Relaxed surfaces of Ca2F2SiMg (P63/mmc)

Miller indices refer to the conventional cell with roughly a = 4.3 Å, c = 13.8 Å. A slab's termination, or an adsorbate's site, needn't be the most stable one. Unless it was free, the lattice is the bulk crystal's, which may come from another functional.

A (0001) slab (4 Ca, 4 F, 2 Mg and 2 Si atoms), relaxed in r2SCAN:
12
Lattice="4.358 0 0 -2.179 3.7741 0 0 0 27.4625" pbc="T T F"
F 2.179 1.258 7.709
Ca 0 2.516 8.257
Mg 2.179 1.258 10.08
Si 0 0 10.243
Ca 0 2.516 12.263
F 2.179 1.258 12.961
F 0 2.516 14.502
Ca 2.179 1.258 15.199
Si 0 0 17.22
Mg 0 2.516 17.382
Ca 2.179 1.258 19.205
F 0 2.516 19.753

A (10-10) slab (12 Ca, 12 F, 6 Mg and 6 Si atoms), relaxed in r2SCAN with the first 14 atoms held:
36
Lattice="4.358 0 0 0 14.0119 0 0 0 28.8585" pbc="T T F"
Si 0 3.503 12.542
Si 0 10.509 12.542
Ca 2.179 1.463 13.8
Ca 2.179 5.543 13.8
F 2.179 7.791 13.8
Mg 2.179 10.509 13.8
F 2.179 13.227 13.8
F 0 0.785 15.058
Mg 0 3.503 15.058
F 0 6.221 15.058
Ca 0 8.469 15.058
Ca 0 12.549 15.058
Si 2.179 3.503 16.316
Si 2.179 10.509 16.316
Mg 0 3.503 7.506
Si 2.179 3.503 8.695
Ca 0 1.433 10.282
Ca 0 5.573 10.282
F 0 7.726 10.523
F 0 13.292 10.523
Mg 2.179 3.503 11.266
F 2.179 0.867 11.367
F 2.179 6.139 11.367
Ca 2.179 8.459 11.459
Ca 2.179 12.559 11.459
Ca 0 1.453 17.399
Ca 0 5.553 17.399
F 0 7.873 17.492
F 0 13.145 17.492
Mg 0 10.509 17.592
F 2.179 0.72 18.336
F 2.179 6.286 18.336
Ca 2.179 8.439 18.576
Ca 2.179 12.579 18.576
Si 0 10.509 20.163
Mg 2.179 10.509 21.353

A (10-11) slab (12 Ca, 12 F, 6 Mg and 6 Si atoms), relaxed in r2SCAN with the first 14 atoms held:
36
Lattice="4.358 0 0 2.179 14.5113 0 0 0 25.4991" pbc="T T F"
Ca 4.358 13.634 10.701
Ca 2.179 10.481 11.154
F 2.179 12.651 11.739
Ca 2.179 3.062 11.762
Si 4.358 8.184 11.838
F 2.179 5.232 12.346
Mg 4.358 0.765 12.446
Mg 2.179 7.857 13.053
F 4.358 3.39 13.153
Si 2.179 0.438 13.661
Ca 4.358 5.56 13.737
F 2.179 10.482 13.76
Ca 2.179 12.652 14.345
Ca 4.358 9.499 14.799
Ca 4.358 11.296 8.082
Si 2.179 9.417 8.257
F 4.358 13.583 8.373
Mg 2.179 1.061 8.454
Ca 4.358 4.066 8.704
Mg 4.358 8.263 8.725
F 4.358 6.266 9.013
F 2.179 4.507 9.476
Si 4.358 1.503 9.912
Ca 2.179 6.656 10.282
F 4.358 11.472 10.367
F 4.358 11.661 15.132
Ca 4.358 1.966 15.217
Si 2.179 7.119 15.587
F 4.358 4.114 16.023
F 2.179 2.356 16.486
Mg 2.179 0.359 16.774
Ca 2.179 4.555 16.795
Mg 4.358 7.561 17.045
F 4.358 9.55 17.126
Si 2.179 13.716 17.242
Ca 4.358 11.837 17.417

A (11-26) slab (28 Ca, 28 F, 14 Mg and 14 Si atoms), relaxed in r2SCAN with the first 36 atoms held:
84
Lattice="7.5483 0 0 0 19.1641 0 0 0 27.2429" pbc="T T F"
F 6.29 1.236 11.767
Ca 1.258 7.689 11.827
F 5.032 10.819 11.767
Ca 2.516 17.271 11.827
Si 0 4.711 12.028
Mg 2.516 4.711 12.028
Mg 1.258 14.293 12.028
Si 3.774 14.293 12.028
Ca 1.258 1.733 12.23
Ca 2.516 11.315 12.23
F 6.29 8.185 12.29
F 5.032 17.767 12.29
Ca 5.032 6.202 13.42
F 1.258 9.332 13.36
Ca 6.29 15.784 13.42
F 2.516 18.914 13.36
Si 3.774 3.224 13.621
Mg 6.29 3.224 13.621
Si 0 12.806 13.621
Mg 5.032 12.806 13.621
Ca 5.032 0.246 13.823
Ca 6.29 9.828 13.823
F 2.516 6.698 13.883
F 1.258 16.28 13.883
Ca 1.258 4.715 15.013
F 5.032 7.845 14.953
Ca 2.516 14.298 15.013
F 6.29 17.427 14.953
Si 0 1.737 15.215
Mg 2.516 1.737 15.215
Mg 1.258 11.319 15.215
Si 3.774 11.319 15.215
Ca 2.516 8.341 15.416
Ca 1.258 17.924 15.416
F 6.29 5.211 15.476
F 5.032 14.794 15.476
F 1.599 2.471 7.995
F 2.175 12.053 7.995
Mg 2.459 7.32 8.632
Si 0.016 7.718 8.604
Mg 1.315 16.902 8.632
Si 3.758 17.3 8.604
Ca 2.753 0.868 8.935
Ca 1.021 10.45 8.935
Ca 1.502 4.288 9.138
Ca 2.273 13.87 9.138
F 4.889 1.339 9.476
F 6.433 10.921 9.476
Mg 6.404 6.015 10.049
Mg 4.918 15.597 10.049
Ca 5.346 9.035 10.282
Ca 5.977 18.617 10.282
Si 3.863 6.145 10.377
Si 7.46 15.727 10.377
F 2.634 2.683 10.455
F 1.141 12.265 10.455
F 1.34 0.159 10.676
F 2.434 9.741 10.676
Ca 4.993 3.079 10.838
Ca 6.329 12.661 10.838
Ca 4.993 3.369 16.405
Ca 6.329 12.951 16.405
F 1.34 6.289 16.567
F 2.434 15.871 16.567
F 2.634 3.765 16.788
F 1.141 13.347 16.788
Si 3.863 0.303 16.866
Si 7.46 9.885 16.866
Ca 5.977 6.995 16.961
Ca 5.346 16.577 16.961
Mg 6.404 0.433 17.194
Mg 4.918 10.015 17.194
F 4.889 5.109 17.766
F 6.433 14.691 17.766
Ca 1.502 2.16 18.105
Ca 2.273 11.742 18.105
Ca 2.753 5.58 18.308
Ca 1.021 15.162 18.308
Si 3.758 8.312 18.639
Mg 1.315 8.71 18.611
Si 0.016 17.894 18.639
Mg 2.459 18.292 18.611
F 1.599 3.977 19.248
F 2.175 13.559 19.248
